Relaxed structures from a DFT study of the gas-phase ligand exchange HfI4 + Al(CH3)2Cl → HfClI3 + Al(CH3)2I

They can include metastable forms and fragments. Learned potentials proposed many of the starting structures.

An intermediate (1 Al, 2 C, 1 Cl, 6 H, 1 Hf and 4 I atoms, singlet), relaxed in ωB97X-D3(BJ):
15
pbc="F F F"
Hf -2.593 -0.975 -0.166
I -4.199 -2.074 1.664
I -4.49 0.339 -1.488
I -0.905 -0.295 1.989
I -1.795 -3.131 -1.462
Al 0.809 0.474 0.104
C 1.918 -1.063 -0.303
H 2.517 -0.892 -1.214
H 1.314 -1.969 -0.468
H 2.624 -1.277 0.518
C 1.342 2.297 0.495
H 1.896 2.741 -0.35
H 2.003 2.34 1.377
H 0.472 2.942 0.698
Cl -0.913 0.542 -1.394
